Relaxed structures from a DFT study of these cases:
- solid Ru(C14H16) (C14H16 has SMILES CC(CCc1ccc[cH-]1)c1ccc[cH-]1); molecular crystal, 4 formula units per primitive cell, hypothetical packing copied from the Fe analogue
- gaseous Ru(C14H16) (C14H16 has SMILES CC(CCc1ccc[cH-]1)c1ccc[cH-]1); 4 formula units per primitive cell, hypothetical packing copied from the Fe analogue

They can include metastable forms, forms that only their symmetry keeps from distorting, and reference structures, such as a clean host or a free molecule. Many lattices were held, and may come from another functional.

The crystal (Ru(C14H16)), relaxed in rev-vdW-DF2 with the lattice free:
{"group": "P2_1/c", "cell": {"a": 9.21, "b": 7.935, "c": 15.549, "beta": 106.5}, "sites": [["C", "4e", 0.0664, 0.6505, 0.3231], ["C", "4e", 0.1056, 0.7464, 0.169], ["C", "4e", 0.1151, 0.5707, 0.1284], ["C", "4e", 0.1385, 0.7488, 0.7696], ["C", "4e", 0.1416, 0.6803, 0.4164], ["C", "4e", 0.257, 0.654, 0.8315], ["C", "4e", 0.26, 0.699, 0.9215], ["C", "4e", 0.271, 0.153, 0.5803], ["C", "4e", 0.2763, 0.0028, 0.6438], ["C", "4e", 0.2989, 0.1741, 0.793], ["C", "4e", 0.3528, 0.0534, 0.7396], ["C", "4e", 0.4012, 0.1748, 0.8822], ["C", "4e", 0.48, 0.5561, 0.6152], ["C", "4e", 0.4909, 0.5171, 0.297], ["H", "4e", 0.0097, 0.2035, 0.8621], ["H", "4e", 0.0265, 0.0628, 0.2031], ["H", "4e", 0.0442, 0.0199, 0.6525], ["H", "4e", 0.0641, 0.581, 0.0551], ["H", "4e", 0.1115, 0.6239, 0.473], ["H", "4e", 0.1853, 0.6676, 0.6494], ["H", "4e", 0.1961, 0.2489, 0.7701], ["H", "4e", 0.2012, 0.2441, 0.0953], ["H", "4e", 0.2203, 0.1156, 0.5098], ["H", "4e", 0.3338, 0.5667, 0.8125], ["H", "4e", 0.3371, 0.6487, 0.9827], ["H", "4e", 0.3473, 0.5976, 0.1269], ["H", "4e", 0.3854, 0.2033, 0.5875], ["H", "4e", 0.3861, 0.5274, 0.5564], ["H", "4e", 0.3907, 0.2477, 0.4379], ["H", "4e", 0.442, 0.1144, 0.2232], ["Ru", "4e", 0.3, 0.577, 0.347]]}

A free molecule (14 C, 16 H and 1 Ru atoms), relaxed in rev-vdW-DF2:
31
pbc="F F F"
H 2.299 2.17 -2.53
H 3.285 0.957 -1.668
H 2.543 2.3 -0.77
H -0.051 2.392 -2.078
H -0.088 2.218 -0.32
H -1.472 0.296 -2.295
H -2.257 1.708 -1.579
H 0.991 0.072 -2.227
H -2.443 -0.597 3.057
H -2.604 -2.775 1.442
H 1.621 -0.902 3.143
H 1.521 -3.088 1.532
H -1.885 1.555 1.509
H -2.146 -1.957 -1.107
H 1.461 1.301 1.58
H 1.3 -2.222 -1.032
C 2.388 1.59 -1.598
C -0.122 1.647 -1.266
C -1.487 0.936 -1.395
C 1.131 0.738 -1.354
C -2.294 -0.609 1.98
C -2.379 -1.759 1.127
C 1.52 -0.897 2.06
C 1.466 -2.051 1.21
C -2.011 0.533 1.156
C -2.15 -1.324 -0.221
C 1.447 0.271 1.227
C 1.362 -1.593 -0.146
C -1.899 0.097 -0.215
C 1.327 -0.15 -0.149
Ru -0.372 -0.856 0.926
